Relaxed surfaces of Pt8Ge6AsAl (Pm)

Miller indices refer to the conventional cell with roughly a = 11.5 Å, b = 3.7 Å, c = 6.1 Å, beta = 90.1°. A slab's termination, or an adsorbate's site, needn't be the most stable one. Unless it was free, the lattice is the bulk crystal's, which may come from another functional.

A (011) slab (3 Al, 3 As, 18 Ge and 24 Pt atoms), relaxed in RPBE with the first 16 atoms held:
48
Lattice="7.2872 0 0 -0.0104 11.6624 0 0 0 22.8866" pbc="T T F"
As 2.892 4.005 10.348
Al 6.527 4.736 10.343
Ge 6.523 10.555 10.344
Ge 2.895 9.815 10.353
Pt 0.713 2.898 11.237
Pt 4.399 5.793 11.264
Pt 0.744 8.751 11.259
Pt 4.381 11.66 11.256
Pt 1.35 0.001 11.622
Pt 5.011 2.915 11.634
Pt 1.315 5.834 11.604
Pt 4.997 8.73 11.629
Ge 6.494 1.098 12.533
Ge 2.866 1.801 12.544
Ge 6.447 6.854 12.509
Ge 2.846 7.643 12.535
As 4.72 3.995 7.093
Ge 4.666 9.813 7.092
Ge 1.044 10.559 7.092
Al 1.053 4.752 7.497
Pt 2.578 2.87 8.135
Pt 6.165 5.817 8.154
Pt 2.531 8.734 8.171
Pt 6.164 11.622 8.159
Pt 3.223 5.764 8.283
Pt 6.839 8.78 8.327
Pt 6.802 2.961 8.386
Pt 3.163 11.592 8.358
Ge 1.035 1.08 9.18
Ge 4.707 1.779 9.202
Ge 1.042 6.924 9.201
Ge 4.704 7.672 9.181
Al 4.673 4.762 13.637
Ge 1.026 9.822 13.702
Ge 4.681 10.588 13.724
As 1.029 4.041 13.753
Pt 2.54 0.055 14.517
Pt 6.154 2.876 14.508
Pt 6.163 8.684 14.499
Pt 2.541 5.907 14.555
Pt 6.86 0.006 14.703
Pt 3.217 2.94 14.69
Pt 6.8 5.852 14.731
Pt 3.191 8.747 14.71
Ge 4.66 6.872 15.726
Ge 4.699 1.129 15.768
Ge 1.061 1.814 15.763
Ge 1.011 7.715 15.758

A (011) slab (3 Al, 3 As, 18 Ge and 24 Pt atoms), relaxed in RPBE with the first 24 atoms held:
48
Lattice="7.2872 0 0 -0.0104 11.6624 0 0 0 22.8866" pbc="T T F"
As 4.72 3.995 5.843
Ge 4.666 9.813 5.842
Ge 1.044 10.559 5.842
Al 1.053 4.752 6.247
Pt 2.578 2.87 6.885
Pt 6.165 5.817 6.904
Pt 2.531 8.734 6.921
Pt 6.164 11.622 6.909
Pt 3.223 5.764 7.033
Pt 6.802 2.961 7.136
Pt 6.839 8.78 7.077
Pt 3.163 11.592 7.108
Ge 1.035 1.08 7.93
Ge 4.704 7.672 7.931
Ge 4.707 1.779 7.952
Ge 1.042 6.924 7.951
As 2.892 4.005 9.098
Al 6.527 4.736 9.093
Ge 2.895 9.815 9.103
Ge 6.523 10.555 9.094
Pt 0.713 2.898 9.987
Pt 4.399 5.793 10.014
Pt 0.744 8.751 10.009
Pt 4.381 11.66 10.006
Pt 1.308 5.777 10.2
Pt 4.977 8.75 10.242
Pt 1.304 11.656 10.23
Pt 5.008 2.934 10.271
Ge 6.486 6.939 11.144
Ge 6.507 1.165 11.182
Ge 2.895 1.703 11.207
Ge 2.86 7.546 11.185
Al 4.687 4.765 12.357
Ge 1.029 9.797 12.429
As 1.03 4.008 12.466
Ge 4.682 10.598 12.453
Pt 2.525 0.039 13.211
Pt 6.15 2.875 13.208
Pt 2.537 5.884 13.236
Pt 6.152 8.679 13.18
Pt 6.867 0.019 13.344
Pt 3.226 2.911 13.337
Pt 3.206 8.714 13.347
Pt 6.82 5.863 13.361
Ge 4.675 6.861 14.405
Ge 1.027 7.697 14.441
Ge 4.704 1.126 14.465
Ge 1.067 1.807 14.456

A (011) slab with O added as an adsorbate (3 Al, 3 As, 18 Ge, 1 O and 24 Pt atoms), relaxed in RPBE with the first 24 atoms held:
49
Lattice="7.2872 0 0 -0.0104 11.6624 0 0 0 22.8866" pbc="T T F"
Ge 4.699 1.129 5.869
Ge 1.061 1.814 5.873
Ge 4.66 6.872 5.911
Ge 1.011 7.715 5.879
Pt 6.86 0.006 6.933
Pt 3.217 2.94 6.946
Pt 6.8 5.852 6.905
Pt 3.191 8.747 6.927
Pt 2.54 0.055 7.119
Pt 6.154 2.876 7.128
Pt 2.541 5.907 7.082
Pt 6.163 8.684 7.138
As 1.029 4.041 7.883
Ge 1.026 9.822 7.934
Ge 4.681 10.588 7.913
Al 4.673 4.762 7.999
Ge 6.494 1.098 9.103
Ge 2.866 1.801 9.093
Ge 6.447 6.854 9.128
Ge 2.846 7.643 9.102
Pt 1.35 0.001 10.014
Pt 5.011 2.915 10.002
Pt 1.315 5.834 10.033
Pt 4.997 8.73 10.008
Pt 4.421 0.003 10.224
Pt 0.754 8.74 10.208
Pt 0.732 2.897 10.251
Pt 4.405 5.851 10.29
As 2.895 4.074 11.182
Al 6.511 4.682 11.192
Ge 2.869 9.904 11.156
Ge 6.5 10.479 11.164
Ge 0.999 1.053 12.373
Ge 1.011 6.877 12.438
Ge 4.639 7.687 12.452
Ge 4.699 1.915 12.565
Pt 6.863 3.003 13.144
Pt 3.133 5.74 13.145
Pt 6.817 8.79 13.191
Pt 3.155 11.624 13.178
Pt 2.514 2.843 13.278
Pt 6.141 5.835 13.332
Pt 2.462 8.792 13.324
Pt 6.117 11.622 13.321
Al 1.186 4.706 14.346
Ge 4.628 9.841 14.428
Ge 0.993 10.585 14.438
As 5.952 4.163 15.178
O 0.29 4.679 15.886

A (011) slab with O added as an adsorbate (3 Al, 3 As, 18 Ge, 1 O and 24 Pt atoms), relaxed in RPBE with the first 24 atoms held:
49
Lattice="7.2872 0 0 -0.0104 11.6624 0 0 0 22.8866" pbc="T T F"
Ge 4.699 1.129 5.869
Ge 1.061 1.814 5.873
Ge 4.66 6.872 5.911
Ge 1.011 7.715 5.879
Pt 6.86 0.006 6.933
Pt 3.217 2.94 6.946
Pt 6.8 5.852 6.905
Pt 3.191 8.747 6.927
Pt 2.54 0.055 7.119
Pt 6.154 2.876 7.128
Pt 2.541 5.907 7.082
Pt 6.163 8.684 7.138
As 1.029 4.041 7.883
Ge 1.026 9.822 7.934
Ge 4.681 10.588 7.913
Al 4.673 4.762 7.999
Ge 6.494 1.098 9.103
Ge 2.866 1.801 9.093
Ge 6.447 6.854 9.128
Ge 2.846 7.643 9.102
Pt 1.35 0.001 10.014
Pt 5.011 2.915 10.002
Pt 1.315 5.834 10.033
Pt 4.997 8.73 10.008
Pt 4.39 5.836 10.222
Pt 0.749 8.717 10.178
Pt 4.4 11.625 10.233
Pt 0.713 2.929 10.271
As 2.817 4.13 11.185
Al 6.537 4.765 11.201
Ge 2.816 9.874 11.202
Ge 6.521 10.444 11.178
Ge 1.003 1.136 12.367
Ge 4.688 1.86 12.37
Ge 4.685 7.79 12.465
Pt 3.157 0.012 13.15
Pt 3.204 5.825 13.07
Pt 6.78 3.038 13.204
Pt 6.153 5.905 13.332
Pt 6.164 11.661 13.296
Pt 2.539 2.928 13.4
Pt 6.828 8.848 13.405
Pt 2.514 8.897 13.502
Ge 1.084 6.963 14.019
As 4.659 4.108 14.351
Ge 4.666 9.938 14.449
Al 1.006 4.453 14.566
Ge 1.045 10.791 14.574
O 1.067 5.901 15.569

A (011) slab (3 Al, 3 As, 18 Ge and 24 Pt atoms), relaxed in RPBE with the first 24 atoms held:
48
Lattice="7.2872 0 0 -0.0104 11.6624 0 0 0 22.8866" pbc="T T F"
Ge 4.699 1.129 5.869
Ge 1.061 1.814 5.873
Ge 4.66 6.872 5.911
Ge 1.011 7.715 5.879
Pt 6.86 0.006 6.933
Pt 3.217 2.94 6.946
Pt 6.8 5.852 6.905
Pt 3.191 8.747 6.927
Pt 2.54 0.055 7.119
Pt 6.154 2.876 7.128
Pt 2.541 5.907 7.082
Pt 6.163 8.684 7.138
As 1.029 4.041 7.883
Ge 1.026 9.822 7.934
Ge 4.681 10.588 7.913
Al 4.673 4.762 7.999
Ge 6.494 1.098 9.103
Ge 2.866 1.801 9.093
Ge 6.447 6.854 9.128
Ge 2.846 7.643 9.102
Pt 1.35 0.001 10.014
Pt 5.011 2.915 10.002
Pt 1.315 5.834 10.033
Pt 4.997 8.73 10.008
Pt 4.422 0.01 10.225
Pt 0.758 8.739 10.209
Pt 0.716 2.917 10.266
Pt 4.406 5.831 10.293
As 2.886 4.055 11.18
Ge 2.877 9.908 11.161
Ge 6.5 10.473 11.166
Al 6.507 4.719 11.256
Ge 1.033 1.022 12.362
Ge 1.048 6.913 12.404
Ge 4.677 7.674 12.419
Ge 4.732 1.887 12.573
Pt 6.91 2.951 13.092
Pt 3.159 5.735 13.132
Pt 6.831 8.787 13.221
Pt 3.178 11.617 13.212
Pt 2.555 2.835 13.298
Pt 2.503 8.792 13.332
Pt 6.129 11.582 13.332
Pt 6.215 5.914 13.435
Al 1.183 4.724 14.272
Ge 4.649 9.809 14.455
Ge 1.019 10.585 14.454
As 6.235 4.165 15.195

A (011) slab with CO added as an adsorbate (3 Al, 3 As, 1 C, 18 Ge, 1 O and 24 Pt atoms), relaxed in RPBE with the first 24 atoms held:
50
Lattice="7.2872 0 0 -0.0104 11.6624 0 0 0 22.8866" pbc="T T F"
Ge 4.699 1.129 5.869
Ge 1.061 1.814 5.873
Ge 4.66 6.872 5.911
Ge 1.011 7.715 5.879
Pt 6.86 0.006 6.933
Pt 3.217 2.94 6.946
Pt 6.8 5.852 6.905
Pt 3.191 8.747 6.927
Pt 2.54 0.055 7.119
Pt 6.154 2.876 7.128
Pt 2.541 5.907 7.082
Pt 6.163 8.684 7.138
As 1.029 4.041 7.883
Ge 1.026 9.822 7.934
Ge 4.681 10.588 7.913
Al 4.673 4.762 7.999
Ge 6.494 1.098 9.103
Ge 2.866 1.801 9.093
Ge 6.447 6.854 9.128
Ge 2.846 7.643 9.102
Pt 1.35 0.001 10.014
Pt 5.011 2.915 10.002
Pt 1.315 5.834 10.033
Pt 4.997 8.73 10.008
Pt 4.429 0.008 10.238
Pt 0.761 8.738 10.211
Pt 0.727 2.918 10.282
Pt 4.382 5.807 10.285
Al 6.507 4.737 11.185
Ge 2.868 9.915 11.159
Ge 6.512 10.475 11.183
As 2.865 4.029 11.288
Ge 1.009 1.121 12.376
Ge 4.689 1.861 12.412
Ge 1.086 7.016 12.36
Ge 4.687 7.782 12.429
Pt 6.809 3.037 13.116
Pt 3.166 11.652 13.137
Pt 3.273 5.826 13.298
Pt 6.854 8.84 13.254
Pt 6.137 11.66 13.327
Pt 6.195 5.951 13.362
Pt 2.525 8.842 13.374
Pt 2.565 2.929 13.741
Al 1.048 4.895 13.999
As 4.895 4.186 14.542
Ge 4.667 9.899 14.483
Ge 0.998 10.624 14.479
C 2.334 2.305 15.527
O 2.22 1.982 16.631

A (011) slab with CO added as an adsorbate (3 Al, 3 As, 1 C, 18 Ge, 1 O and 24 Pt atoms), relaxed in RPBE with the first 24 atoms held:
50
Lattice="7.2872 0 0 -0.0104 11.6624 0 0 0 22.8866" pbc="T T F"
Ge 4.699 1.129 5.869
Ge 1.061 1.814 5.873
Ge 4.66 6.872 5.911
Ge 1.011 7.715 5.879
Pt 6.86 0.006 6.933
Pt 3.217 2.94 6.946
Pt 6.8 5.852 6.905
Pt 3.191 8.747 6.927
Pt 2.54 0.055 7.119
Pt 6.154 2.876 7.128
Pt 2.541 5.907 7.082
Pt 6.163 8.684 7.138
As 1.029 4.041 7.883
Ge 1.026 9.822 7.934
Ge 4.681 10.588 7.913
Al 4.673 4.762 7.999
Ge 6.494 1.098 9.103
Ge 2.866 1.801 9.093
Ge 6.447 6.854 9.128
Ge 2.846 7.643 9.102
Pt 1.35 0.001 10.014
Pt 5.011 2.915 10.002
Pt 1.315 5.834 10.033
Pt 4.997 8.73 10.008
Pt 0.719 2.906 10.228
Pt 0.763 8.73 10.212
Pt 4.418 11.656 10.232
Pt 4.397 5.838 10.29
As 2.865 4.05 11.156
Al 6.505 4.677 11.21
Ge 2.861 9.91 11.176
Ge 6.516 10.464 11.187
Ge 1.034 1.078 12.418
Ge 4.72 1.818 12.415
Ge 1.044 6.9 12.427
Ge 4.698 7.711 12.43
Pt 6.835 2.975 13.203
Pt 6.858 8.784 13.243
Pt 3.184 11.615 13.199
Pt 3.232 5.782 13.264
Pt 2.564 2.9 13.383
Pt 6.156 5.822 13.383
Pt 2.519 8.772 13.356
Pt 6.159 11.615 13.35
Al 1.061 4.756 14.16
As 4.706 4.018 14.456
Ge 4.665 9.843 14.472
Ge 1.038 10.578 14.48
C 1.136 5.153 16.17
O 1.187 5.388 17.292

A (011) slab with CO added as an adsorbate (3 Al, 3 As, 1 C, 18 Ge, 1 O and 24 Pt atoms), relaxed in RPBE with the first 24 atoms held:
50
Lattice="7.2872 0 0 -0.0104 11.6624 0 0 0 22.8866" pbc="T T F"
As 4.72 3.995 5.843
Ge 4.666 9.813 5.842
Ge 1.044 10.559 5.842
Al 1.053 4.752 6.247
Pt 2.578 2.87 6.885
Pt 6.165 5.817 6.904
Pt 2.531 8.734 6.921
Pt 6.164 11.622 6.909
Pt 3.223 5.764 7.033
Pt 6.802 2.961 7.136
Pt 6.839 8.78 7.077
Pt 3.163 11.592 7.108
Ge 1.035 1.08 7.93
Ge 4.704 7.672 7.931
Ge 4.707 1.779 7.952
Ge 1.042 6.924 7.951
As 2.892 4.005 9.098
Al 6.527 4.736 9.093
Ge 2.895 9.815 9.103
Ge 6.523 10.555 9.094
Pt 0.713 2.898 9.987
Pt 4.399 5.793 10.014
Pt 0.744 8.751 10.009
Pt 4.381 11.66 10.006
Pt 1.335 0.015 10.242
Pt 1.306 5.789 10.185
Pt 4.973 8.739 10.248
Pt 5.008 2.928 10.266
Ge 6.485 6.915 11.148
Ge 6.508 1.138 11.161
Ge 2.859 7.546 11.176
Ge 2.919 1.704 11.341
Al 4.697 4.66 12.338
Ge 1.048 9.717 12.418
Ge 4.661 10.502 12.383
As 1.029 3.921 12.458
Pt 2.521 5.838 13.108
Pt 6.167 2.744 13.205
Pt 6.159 8.613 13.178
Pt 2.51 11.639 13.245
Pt 6.82 5.777 13.34
Pt 6.839 11.547 13.289
Pt 3.201 8.666 13.376
Pt 3.262 2.832 13.671
Ge 4.681 6.816 14.378
Ge 1.021 7.61 14.432
Ge 4.719 0.775 14.53
Ge 0.932 1.649 14.489
C 3.453 3.555 15.438
O 3.555 3.936 16.524

A (011) slab (3 Al, 3 As, 18 Ge and 24 Pt atoms), relaxed in RPBE with the first 24 atoms held:
48
Lattice="7.2872 0 0 -0.0104 11.6624 0 0 0 22.8866" pbc="T T F"
Ge 4.699 1.129 5.869
Ge 1.061 1.814 5.873
Ge 4.66 6.872 5.911
Ge 1.011 7.715 5.879
Pt 6.86 0.006 6.933
Pt 3.217 2.94 6.946
Pt 6.8 5.852 6.905
Pt 3.191 8.747 6.927
Pt 2.54 0.055 7.119
Pt 6.154 2.876 7.128
Pt 2.541 5.907 7.082
Pt 6.163 8.684 7.138
As 1.029 4.041 7.883
Ge 1.026 9.822 7.934
Ge 4.681 10.588 7.913
Al 4.673 4.762 7.999
Ge 6.494 1.098 9.103
Ge 2.866 1.801 9.093
Ge 6.447 6.854 9.128
Ge 2.846 7.643 9.102
Pt 1.35 0.001 10.014
Pt 5.011 2.915 10.002
Pt 1.315 5.834 10.033
Pt 4.997 8.73 10.008
Pt 0.715 2.925 10.23
Pt 0.759 8.727 10.214
Pt 4.417 11.652 10.236
Pt 4.393 5.838 10.285
As 2.871 4.046 11.147
Al 6.496 4.69 11.211
Ge 2.86 9.908 11.181
Ge 6.514 10.463 11.192
Ge 1.037 1.044 12.427
Ge 4.715 1.8 12.411
Ge 1.047 6.93 12.407
Ge 4.698 7.698 12.444
Pt 6.84 2.957 13.166
Pt 3.186 11.602 13.218
Pt 3.228 5.779 13.302
Pt 6.852 8.782 13.254
Pt 2.559 2.889 13.363
Pt 6.16 5.812 13.402
Pt 2.526 8.771 13.365
Pt 6.155 11.603 13.362
Al 1.053 4.759 14.061
As 4.707 4.001 14.456
Ge 4.665 9.833 14.491
Ge 1.036 10.568 14.496
